Relaxed structures from a DFT study of interstitial C near the interface of SiO2 on 4H-SiC(1-100)

They can include metastable forms and reference structures, such as a clean host or a free molecule. Learned potentials proposed many of the starting structures, and made any amorphous part.

A periodic cell (C81H4O69Si112, charge -3, net moment 1 μB), relaxed in r2SCAN:
266
Lattice="12.3112 0 0 0 10.0772 0 -0.1149 0.7693 25.09" pbc="T T T"
Si 7.639 5.198 0.203
Si 4.54 5.29 0.179
C 7.775 7.083 0.219
C 1.508 7.204 0.241
C 4.619 7.208 0.173
H 3.049 10.049 0.18
Si 1.49 5.314 0.332
Si 10.759 5.149 0.351
C 10.763 7.046 0.374
C 6.079 4.591 1.038
Si 6.102 2.716 1.136
Si 3.041 2.806 1.127
C 9.166 4.558 1.122
Si 3.072 7.781 1.146
Si 6.186 7.785 1.068
Si 9.2 2.721 1.229
Si 12.301 2.672 1.16
C 0.001 4.554 1.175
C 3.047 4.695 1.182
Si 9.228 7.77 1.201
Si 12.296 7.778 1.192
C 3.056 9.65 1.204
C 6.179 9.673 1.166
C 9.205 9.67 1.185
C 12.247 9.656 1.196
Si 4.604 0.226 2.035
C 1.538 2.109 2.027
C 4.56 2.122 2.003
Si 1.511 0.218 2.051
Si 7.676 0.214 2.098
Si 10.736 0.207 2.105
C 7.64 2.109 2.064
C 10.755 2.1 2.07
Si 6.142 5.248 2.86
Si 9.175 5.235 2.904
C -0.008 7.126 2.945
C 6.16 7.146 2.859
C 9.228 7.132 2.95
C 3.068 7.16 2.924
Si -0.01 5.225 2.952
Si 3.056 5.273 2.951
Si 1.524 2.735 3.821
Si 4.58 2.738 3.8
Si 7.659 2.735 3.833
Si 10.75 2.732 3.832
C 1.525 4.62 3.838
C 4.603 4.629 3.799
C 7.652 4.615 3.797
C 10.739 4.62 3.811
Si 1.527 7.77 3.834
Si 4.614 7.779 3.796
Si 7.678 7.757 3.815
Si 10.764 7.756 3.845
C 7.68 9.648 3.849
C 1.512 9.659 3.825
C 4.603 9.665 3.81
C 10.751 9.645 3.857
Si -0.018 0.212 4.731
Si 3.059 0.212 4.71
Si 6.132 0.213 4.717
Si 9.217 0.21 4.739
C -0.019 2.108 4.7
C 3.053 2.106 4.695
C 6.114 2.103 4.684
C 9.209 2.103 4.699
Si 1.516 5.242 5.62
Si 7.667 5.239 5.584
Si 4.6 5.252 5.587
Si 10.749 5.251 5.6
C 1.523 7.142 5.611
C 4.607 7.148 5.577
C 7.678 7.139 5.587
C 10.76 7.142 5.612
Si -0.018 2.735 6.478
Si 3.045 2.734 6.472
Si 6.129 2.731 6.458
Si 9.212 2.734 6.471
C 3.064 4.623 6.492
C 6.129 4.618 6.464
C 9.213 4.622 6.474
C 12.278 4.623 6.496
Si -0.018 7.767 6.515
Si 3.067 7.766 6.494
Si 6.144 7.769 6.48
Si 9.217 7.768 6.495
C -0.015 9.656 6.503
C 3.055 9.656 6.486
C 6.138 9.657 6.485
C 9.225 9.656 6.504
C 4.588 2.106 7.324
C 7.673 2.104 7.328
C 1.508 2.106 7.359
C 10.758 2.114 7.354
Si 1.518 10.29 7.399
Si 4.594 10.289 7.372
Si 7.682 10.289 7.378
Si 10.765 10.294 7.406
Si 6.131 5.247 8.242
C 6.149 7.143 8.243
Si 3.066 5.249 8.286
Si 9.213 5.255 8.263
Si 12.265 5.252 8.287
C -0.026 7.146 8.296
C 3.066 7.146 8.276
C 9.217 7.148 8.263
Si 1.501 2.721 9.142
Si 4.588 2.73 9.092
Si 7.681 2.731 9.098
Si 10.758 2.737 9.141
C 1.498 4.616 9.142
C 7.667 4.625 9.107
C 4.597 9.647 9.136
C 7.694 9.652 9.145
C 4.617 4.62 9.159
C 10.724 4.633 9.197
Si 1.522 7.772 9.181
Si 4.625 7.764 9.153
Si 7.681 7.769 9.159
Si 10.736 7.779 9.19
C 1.515 9.658 9.181
C 10.778 9.662 9.183
C 6.127 2.087 9.902
C 9.224 2.094 9.949
C 3.057 2.089 9.954
Si 6.144 10.293 10
C -0.032 2.126 10.052
Si -0.003 10.3 10.133
Si 3.061 10.274 10.059
Si 9.233 10.298 10.053
Si 7.641 5.245 10.893
Si 1.493 5.255 10.915
C 4.674 7.141 10.926
C 7.677 7.157 10.938
Si 4.67 5.233 10.985
Si 10.688 5.288 11.016
C 1.525 7.148 10.958
C 10.693 7.178 10.983
Si 3.019 2.724 11.709
Si 6.148 2.678 11.652
Si 9.204 2.672 11.731
C 3.055 4.615 11.714
Si -0.05 2.822 11.843
C 9.123 4.546 11.792
Si 3.132 7.706 11.809
Si -0.049 7.753 11.837
Si 6.175 7.844 11.827
C 3.102 9.591 11.835
C 6.164 9.717 11.769
C 6.205 4.539 11.853
C 12.233 4.696 11.863
Si 9.165 7.849 11.875
C 0.002 9.614 11.933
C 9.237 9.721 11.852
C 4.563 2.105 12.522
C 7.667 2.182 12.544
C 1.506 2.289 12.559
C 10.739 2.1 12.655
Si 4.622 10.314 12.659
Si 7.676 10.443 12.687
Si 10.784 10.312 12.806
Si 1.615 9.995 12.9
O 8.717 4.734 13.199
O 3.327 6.894 13.241
O 12.165 7.029 13.315
Si 3.019 5.301 13.418
O 6.332 7.535 13.454
O 8.935 7.53 13.497
Si 7.174 4.094 13.582
Si 0.08 5.436 13.579
H 10.674 2.525 13.665
C 1.37 1.53 13.755
Si 4.678 2.914 14.135
O 1.577 5.164 14.146
O 1.733 8.845 14.07
H 4.658 9.884 14.076
O 7.627 9.726 14.177
O 4.115 4.467 14.263
Si 7.619 8.092 14.313
O 10.803 9.83 14.395
O 6.242 2.981 14.478
O 0.664 1.784 14.744
O 11.397 4.991 14.782
O 6.943 5.177 14.856
O 3.895 2.144 15.322
Si 1.681 8.639 15.645
O 7.571 7.826 15.923
Si 11.14 9.384 15.915
O 2.643 7.368 15.984
O 0.123 8.405 16.042
Si 11.276 4.608 16.338
Si 6.168 5.045 16.275
O 5.121 6.293 16.382
O 10.929 3.034 16.501
O 2.252 9.911 16.507
O 9.881 8.643 16.586
Si 4.069 2.802 16.79
O 5.399 3.707 16.846
O 11.421 0.52 16.941
Si 4.005 7.318 16.867
O 10.05 5.414 17.015
O 4.572 8.871 16.983
O 2.901 3.866 17.129
O 0.363 4.871 17.162
Si 8.441 8.324 17.219
O 7.342 5.114 17.373
Si 11.67 1.982 17.476
Si 3.516 10.024 17.514
O 4.074 1.459 17.726
O 0.916 2.362 17.712
Si 1.469 3.882 17.837
Si 8.757 5.485 17.987
O 7.748 9.611 18
O 8.608 7.096 18.309
O 3.479 6.915 18.357
O 11.053 2.178 18.968
O 3.08 9.502 18.998
O 8.956 4.367 19.177
O 1.738 4.297 19.381
Si 3.371 8.001 19.547
Si 8.045 10.21 19.508
O 9.623 9.808 19.611
O 7.91 1.796 19.779
O 4.826 7.977 20.227
Si 8.578 3.259 20.326
O 11.735 8.178 20.325
O 2.118 7.6 20.467
O 7.08 9.351 20.543
Si 11.285 2.173 20.563
Si 10.706 9.386 20.731
Si 1.188 4.349 20.891
O 11.565 0.65 21.055
O 9.898 2.776 21.142
O 0.18 3.101 21.098
O 0.392 5.76 21.073
Si 0.64 7.363 21.066
Si 6.148 8.122 21.126
O 6.922 6.693 21.235
O 7.781 4.197 21.428
O 2.439 4.173 21.943
O 9.723 8.973 21.932
Si 7.798 5.666 22.164
O 9.244 6.442 22.328
O 0.646 7.935 22.563
O 5.551 8.349 22.604
Si 9.399 7.901 23.069
O 2.961 8.978 23.118
Si 2.743 4.541 23.495
Si 4.494 8.944 23.649
O 4.09 5.458 23.74
O 7.311 5.492 23.708
Si 1.427 8.811 23.657
O 0.785 10.324 23.689
O 4.969 10.519 23.745
O 7.654 0.919 23.861
O 10.504 0.88 23.893
O 1.456 5.45 23.909
O 8.032 8.283 23.89
H 10.701 5.517 24.026
O 10.684 8.125 24.04
Si 6.181 1.134 24.568
Si 11.993 1.052 24.574
Si 9.079 1.218 24.612
O 2.865 3.288 24.56
O 5.966 2.743 24.743
O -0.082 2.671 24.763
O 9.088 2.839 24.815

A periodic cell (C81H4O69Si112, charge -2), relaxed in r2SCAN:
266
Lattice="12.3112 0 0 0 10.0772 0 -0.1149 0.7693 25.09" pbc="T T T"
Si 7.632 5.161 0.189
Si 4.537 5.272 0.177
C 7.767 7.065 0.205
C 1.495 7.179 0.238
C 4.611 7.189 0.152
H 3.04 10.029 0.173
Si 1.486 5.286 0.318
Si 10.758 5.139 0.355
C 10.749 7.031 0.372
C 6.083 4.572 1.045
Si 6.104 2.69 1.141
Si 3.036 2.779 1.126
C 9.162 4.536 1.124
Si 3.062 7.761 1.136
Si 6.168 7.769 1.06
Si 12.302 2.647 1.164
Si 9.193 2.694 1.231
C -0.002 4.532 1.173
C 3.043 4.671 1.178
Si 9.219 7.755 1.202
Si 12.285 7.757 1.19
C 3.048 9.629 1.196
C 9.198 9.65 1.179
C 12.241 9.636 1.193
C 6.175 9.652 1.159
Si 1.506 0.192 2.048
Si 4.598 0.199 2.027
C 1.536 2.085 2.031
C 4.56 2.099 2.005
Si 7.671 0.188 2.095
Si 10.729 0.181 2.102
C 7.64 2.084 2.068
C 10.751 2.077 2.076
Si 3.051 5.247 2.947
Si 6.115 5.218 2.873
Si 9.184 5.21 2.915
C 3.054 7.134 2.915
C 6.149 7.114 2.85
C 9.208 7.105 2.946
C 12.287 7.098 2.941
Si 12.288 5.199 2.952
Si 1.52 2.705 3.823
Si 4.574 2.71 3.81
Si 7.655 2.703 3.836
Si 10.746 2.703 3.848
C 1.517 4.594 3.839
C 4.591 4.598 3.801
C 7.647 4.591 3.796
C 10.731 4.588 3.814
Si 1.514 7.743 3.827
Si 4.602 7.75 3.784
Si 7.663 7.732 3.811
Si 10.748 7.729 3.838
C 1.504 9.631 3.821
C 4.598 9.637 3.802
C 7.671 9.62 3.845
C 10.739 9.617 3.853
Si 3.053 0.183 4.706
Si 6.123 0.185 4.713
Si 9.207 0.18 4.738
Si 12.282 0.183 4.727
C -0.022 2.077 4.71
C 3.048 2.076 4.7
C 6.116 2.075 4.692
C 9.201 2.074 4.714
Si 1.506 5.221 5.625
Si 4.588 5.216 5.586
Si 7.656 5.221 5.591
Si 10.737 5.213 5.603
C 1.506 7.116 5.603
C 4.591 7.118 5.569
C 7.661 7.113 5.582
C 10.74 7.109 5.607
Si 3.045 2.704 6.475
Si 6.118 2.703 6.464
Si 9.21 2.704 6.488
Si 12.275 2.706 6.49
C 3.053 4.592 6.496
C 6.12 4.588 6.464
C 9.2 4.592 6.482
C 12.271 4.593 6.498
Si 3.05 7.738 6.487
Si 6.129 7.741 6.475
Si 9.197 7.739 6.491
Si 12.277 7.739 6.507
C 3.044 9.626 6.479
C 6.127 9.627 6.479
C 9.209 9.626 6.501
C 12.278 9.626 6.496
C 4.585 2.073 7.335
C 1.5 2.076 7.364
C 7.663 2.073 7.352
C 10.745 2.083 7.39
Si 1.504 10.257 7.381
Si 4.585 10.258 7.357
Si 7.666 10.255 7.374
Si 10.746 10.263 7.395
Si 6.117 5.216 8.235
C 6.133 7.11 8.242
Si 3.043 5.22 8.288
Si 9.201 5.225 8.264
Si 12.262 5.218 8.284
C 3.053 7.112 8.271
C 9.198 7.114 8.263
C 12.263 7.113 8.287
Si 1.482 2.695 9.149
Si 4.582 2.699 9.093
Si 7.656 2.701 9.124
C 7.649 4.587 9.099
Si 4.612 7.727 9.143
Si 7.665 7.744 9.146
C 4.59 9.61 9.122
C 7.671 9.627 9.147
Si 10.744 2.707 9.178
C 1.484 4.581 9.154
C 4.601 4.588 9.169
C 10.721 4.599 9.21
Si 1.504 7.739 9.157
Si 10.719 7.74 9.18
C 1.494 9.625 9.158
C 10.745 9.626 9.17
C 3.05 2.046 9.938
C 6.106 2.063 9.959
C 9.188 2.073 10.018
Si 3.052 10.233 10.015
Si 6.12 10.259 9.999
Si 9.21 10.268 10.046
C -0.041 2.084 10.078
Si -0.033 10.267 10.083
Si 7.644 5.227 10.846
Si 1.483 5.213 10.926
C 1.508 7.116 10.937
C 4.656 7.109 10.929
C 7.671 7.128 10.936
Si 4.635 5.216 10.983
Si 10.713 5.246 11.024
C 10.7 7.139 10.985
Si 3.001 2.705 11.658
Si 6.059 2.67 11.711
Si 9.208 2.679 11.79
C 3.037 4.593 11.758
C 9.117 4.557 11.779
Si -0.043 7.749 11.812
Si 3.103 7.698 11.78
Si 6.163 7.797 11.832
C 3.073 9.568 11.791
C 6.127 9.668 11.77
C 9.212 9.685 11.838
Si -0.02 2.731 11.88
C 6.203 4.547 11.858
C -0.055 4.634 11.931
Si 9.171 7.81 11.867
C -0.039 9.604 11.879
C 1.554 2.026 12.62
C 4.524 2.091 12.597
C 7.6 2.109 12.624
C 10.731 2.074 12.699
Si 1.555 10.225 12.656
Si 4.576 10.287 12.663
Si 7.64 10.324 12.666
Si 10.759 10.283 12.786
O 8.688 4.938 13.155
O 3.293 6.935 13.237
O 12.219 7.085 13.312
Si 7.146 4.435 13.518
Si 3.013 5.334 13.459
O 6.383 7.485 13.467
O 8.974 7.557 13.507
Si 0.084 5.484 13.612
H 10.713 2.473 13.722
O 7.311 2.825 13.884
C 1.962 2.432 14.021
H 4.6 9.819 14.066
Si 3.804 2.779 14.161
O 1.576 5.273 14.189
O 1.695 9.635 14.172
O 7.608 9.718 14.189
O 4.048 4.437 14.35
Si 7.658 8.09 14.329
O 10.823 9.821 14.37
O 11.391 5.095 14.822
O 1.119 2.572 14.941
O 6.646 5.096 14.875
O 4.41 2.132 15.509
Si 1.772 8.994 15.637
O 2.808 7.735 15.753
O 7.663 7.819 15.931
Si 11.204 9.422 15.893
O 0.252 8.529 15.992
Si 11.378 4.683 16.378
Si 6.148 5.167 16.402
O 10.994 3.121 16.529
O 5.123 6.427 16.48
O 9.972 8.682 16.612
O 2.322 10.118 16.692
O 11.517 0.621 16.816
Si 4.009 7.524 16.83
Si 4.271 2.847 16.944
O 2.992 3.821 17.104
O 5.526 3.837 17.088
O 0.499 4.919 17.137
O 10.205 5.503 17.134
O 4.646 9.023 17.102
O 7.502 5.278 17.231
Si 8.52 8.359 17.234
Si 11.707 2.038 17.486
Si 3.602 10.157 17.694
O 0.93 2.414 17.832
Si 1.567 3.902 17.831
O 4.211 1.563 17.946
Si 8.853 5.554 18.015
O 7.787 9.648 17.961
O 3.275 7.093 18.22
O 8.687 7.161 18.355
O 11.002 2.112 18.943
O 8.923 4.383 19.162
O 3.163 9.596 19.159
O 1.857 4.355 19.367
Si 3.338 8.025 19.543
Si 8.034 10.213 19.494
O 9.604 9.793 19.622
O 7.911 1.797 19.781
O 4.822 7.81 20.14
Si 8.584 3.261 20.316
O 11.706 8.165 20.347
Si 11.29 2.163 20.53
O 2.098 7.614 20.47
O 7.026 9.33 20.473
Si 10.685 9.381 20.747
Si 1.23 4.344 20.852
O 0.218 3.088 20.987
O 0.404 5.739 21.049
O 11.547 0.647 21.061
O 9.921 2.804 21.117
Si 0.623 7.346 21.068
Si 6.117 8.082 21.065
O 6.935 6.684 21.227
O 7.788 4.188 21.427
O 2.447 4.146 21.94
O 9.684 8.981 21.943
Si 7.804 5.656 22.155
O 9.246 6.434 22.331
O 5.494 8.344 22.527
O 0.627 7.898 22.573
Si 9.381 7.894 23.068
O 2.94 8.965 23.113
Si 2.748 4.509 23.491
Si 4.478 8.926 23.621
O 4.099 5.422 23.745
O 7.317 5.477 23.702
Si 1.41 8.788 23.653
O 0.77 10.302 23.683
O 4.972 10.493 23.735
O 7.651 0.897 23.855
O 10.498 0.867 23.89
O 1.462 5.424 23.899
O 8.002 8.241 23.895
H 10.703 5.505 24.029
O 10.659 8.123 24.042
Si 11.986 1.034 24.572
Si 6.177 1.114 24.561
Si 9.074 1.201 24.607
O 2.865 3.259 24.56
O 5.965 2.724 24.745
O -0.089 2.653 24.767
O 9.085 2.823 24.815

A periodic cell (C81H4O69Si112, charge -2), relaxed in r2SCAN:
266
Lattice="12.3112 0 0 0 10.0772 0 -0.1149 0.7693 25.09" pbc="T T T"
Si 7.628 5.181 0.185
Si 4.532 5.294 0.182
C 7.763 7.084 0.198
C 1.489 7.191 0.241
C 4.601 7.206 0.166
H 3.032 10.04 0.173
Si 1.482 5.3 0.313
Si 10.751 5.154 0.353
C 10.745 7.046 0.376
C 6.078 4.592 1.045
Si 6.095 2.706 1.133
Si 3.029 2.795 1.123
C 9.154 4.554 1.122
Si 3.052 7.777 1.142
Si 6.163 7.787 1.059
Si 9.185 2.71 1.221
Si 12.295 2.66 1.155
C 12.303 4.546 1.169
C 3.036 4.689 1.182
Si 9.212 7.772 1.199
Si 12.28 7.771 1.193
C 3.04 9.644 1.197
C 12.234 9.649 1.192
C 6.166 9.67 1.157
C 9.191 9.667 1.176
Si 1.499 0.209 2.049
Si 4.588 0.218 2.028
C 1.528 2.101 2.024
C 4.551 2.117 1.997
Si 7.663 0.206 2.092
Si 10.721 0.2 2.1
C 7.631 2.102 2.055
C 10.742 2.094 2.063
Si 6.107 5.234 2.875
Si 9.173 5.229 2.915
C 6.139 7.134 2.85
C 9.199 7.126 2.945
C 12.279 7.115 2.944
C 3.043 7.155 2.921
Si 12.279 5.215 2.95
Si 3.038 5.267 2.952
Si 1.508 2.723 3.818
Si 4.565 2.727 3.797
Si 7.642 2.724 3.822
Si 10.735 2.72 3.831
C 1.506 4.612 3.839
C 4.579 4.619 3.8
C 7.638 4.612 3.793
C 10.72 4.608 3.808
Si 1.502 7.765 3.837
Si 4.594 7.772 3.793
Si 7.652 7.755 3.815
Si 10.74 7.75 3.844
C 7.661 9.642 3.841
C 1.494 9.652 3.822
C 4.587 9.659 3.802
C 10.731 9.639 3.852
Si 3.041 0.204 4.707
Si 6.114 0.202 4.714
Si 9.195 0.201 4.736
Si 12.273 0.199 4.731
C 3.038 2.099 4.693
C 6.105 2.098 4.679
C 9.187 2.097 4.699
C 12.274 2.098 4.7
Si 1.493 5.244 5.621
Si 4.572 5.248 5.588
Si 7.643 5.244 5.582
Si 10.721 5.244 5.598
C 1.494 7.139 5.61
C 4.577 7.144 5.572
C 7.648 7.137 5.582
C 10.729 7.135 5.609
Si 3.027 2.726 6.476
Si 6.108 2.723 6.457
Si 9.186 2.725 6.479
Si 12.262 2.725 6.483
C 3.039 4.617 6.493
C 6.106 4.612 6.456
C 9.185 4.614 6.47
C 12.252 4.616 6.489
Si 3.037 7.764 6.497
Si 6.114 7.769 6.476
Si 9.185 7.764 6.492
Si 12.264 7.765 6.513
C 3.03 9.652 6.483
C 6.114 9.653 6.48
C 9.197 9.652 6.502
C 12.267 9.651 6.502
C 4.574 2.1 7.318
C 7.644 2.099 7.344
C 1.483 2.1 7.35
C 10.721 2.107 7.363
Si 1.489 10.283 7.401
Si 4.572 10.285 7.37
Si 7.651 10.282 7.381
Si 10.738 10.287 7.409
Si 6.097 5.251 8.233
C 6.116 7.143 8.24
Si 3.033 5.244 8.288
Si 12.237 5.25 8.283
Si 9.182 5.252 8.254
C 3.034 7.141 8.278
C 9.181 7.143 8.257
C 12.251 7.143 8.292
Si 1.467 2.715 9.133
Si 4.557 2.73 9.084
Si 7.636 2.726 9.12
C 1.464 4.611 9.14
C 7.631 4.615 9.089
C 4.564 9.648 9.131
Si 10.715 2.732 9.15
C 4.594 4.619 9.157
C 10.693 4.627 9.188
Si 1.493 7.773 9.185
Si 4.591 7.768 9.155
Si 7.65 7.771 9.153
Si 10.701 7.777 9.184
C 1.478 9.656 9.175
C 7.66 9.653 9.152
C 10.742 9.659 9.185
C 3.033 2.085 9.926
C 6.081 2.089 9.95
C 9.17 2.098 10.004
C 12.233 2.117 10.031
Si 6.098 10.281 10.001
Si -0.031 10.298 10.132
Si 3.019 10.262 10.065
Si 9.202 10.29 10.058
Si 7.616 5.252 10.843
Si 1.455 5.251 10.917
C 4.647 7.138 10.927
C 7.652 7.151 10.934
Si 4.629 5.25 10.969
Si 10.677 5.286 10.996
C 1.487 7.14 10.961
C 10.672 7.172 10.972
Si 2.987 2.746 11.661
Si 6.032 2.683 11.705
C 3.033 4.627 11.704
Si 9.19 2.695 11.783
Si 12.241 2.756 11.828
C 9.088 4.577 11.77
Si 3.096 7.717 11.806
Si 6.146 7.821 11.83
Si 12.236 7.769 11.833
C 3.047 9.581 11.819
C 6.108 9.691 11.775
C 6.182 4.559 11.852
C 12.201 4.659 11.873
Si 9.154 7.842 11.862
C -0.035 9.625 11.938
C 9.206 9.713 11.853
C 1.49 2.18 12.476
C 4.495 2.101 12.605
C 7.584 2.12 12.602
C 10.709 2.094 12.698
Si 4.539 10.292 12.669
Si 7.627 10.339 12.666
Si 10.773 10.301 12.83
Si 1.56 10.079 12.925
O 8.662 4.968 13.151
O 3.338 6.885 13.232
O 12.104 7.042 13.305
Si 2.982 5.308 13.415
Si 7.124 4.439 13.507
O 6.371 7.495 13.466
O 8.959 7.577 13.502
Si 0.034 5.456 13.568
H 10.698 2.531 13.705
C 1.595 1.565 13.777
O 7.323 2.833 13.861
O 1.743 8.85 14.045
O 1.531 5.201 14.116
H 4.596 9.843 14.081
Si 3.963 2.73 14.243
O 7.589 9.735 14.192
O 3.962 4.381 14.312
Si 7.643 8.107 14.324
O 10.822 9.793 14.411
O 2.507 2.129 14.694
O 11.406 5.037 14.829
O 6.524 5.015 14.864
O 4.887 2.285 15.481
Si 1.783 8.621 15.614
O 2.787 7.36 15.93
O 7.652 7.817 15.924
Si 11.232 9.346 15.915
O 0.223 8.374 16.05
Si 11.513 4.627 16.383
O 11.152 3.049 16.481
Si 6.286 5.04 16.455
O 2.381 9.887 16.486
O 9.969 8.655 16.64
O 5.251 6.269 16.657
O 11.592 0.531 16.854
Si 4.059 7.297 16.94
Si 4.497 2.771 16.966
O 0.689 4.815 17.046
O 7.787 5.138 16.988
O 3.188 3.722 17.134
O 4.664 8.824 17.072
Si 8.515 8.315 17.233
O 5.727 3.764 17.316
O 10.428 5.439 17.268
Si 11.835 1.964 17.464
Si 3.609 9.998 17.541
O 1.09 2.309 17.698
O 4.276 1.382 17.782
Si 1.726 3.8 17.793
Si 8.978 5.489 17.98
O 7.788 9.585 18.005
O 8.689 7.076 18.314
O 3.386 6.926 18.377
O 11.169 2.134 18.93
O 3.097 9.519 19.016
O 8.929 4.349 19.153
O 1.904 4.24 19.349
Si 8.07 10.191 19.515
Si 3.366 8.017 19.568
O 9.652 9.804 19.615
O 7.936 1.778 19.789
O 4.847 7.948 20.197
Si 8.611 3.241 20.316
O 11.741 8.156 20.34
Si 11.356 2.157 20.53
O 2.139 7.655 20.531
O 7.099 9.329 20.543
Si 10.727 9.379 20.74
Si 1.282 4.323 20.833
O 0.261 3.084 21.04
O 0.469 5.732 20.991
O 9.966 2.781 21.081
Si 0.655 7.343 21.07
Si 6.152 8.105 21.117
O 11.597 10.716 21.058
O 6.928 6.676 21.242
O 7.832 4.18 21.434
O 2.492 4.163 21.933
O 9.725 8.981 21.935
Si 7.82 5.653 22.155
O 9.255 6.444 22.328
O 0.623 7.876 22.585
O 5.534 8.34 22.589
Si 9.399 7.904 23.064
O 2.939 8.965 23.115
Si 2.759 4.526 23.489
Si 4.474 8.936 23.634
O 7.332 5.476 23.704
Si 1.405 8.787 23.651
O 0.762 10.3 23.679
O 4.957 10.509 23.735
O 4.104 5.442 23.753
O 7.641 0.911 23.855
O 10.491 0.878 23.886
O 1.466 5.433 23.896
O 8.021 8.255 23.89
H 10.692 5.514 24.029
O 10.67 8.135 24.047
Si 11.981 1.04 24.566
Si 6.166 1.129 24.558
Si 9.066 1.216 24.603
O 2.866 3.276 24.559
O 5.955 2.74 24.737
O -0.091 2.661 24.76
O 9.079 2.84 24.804
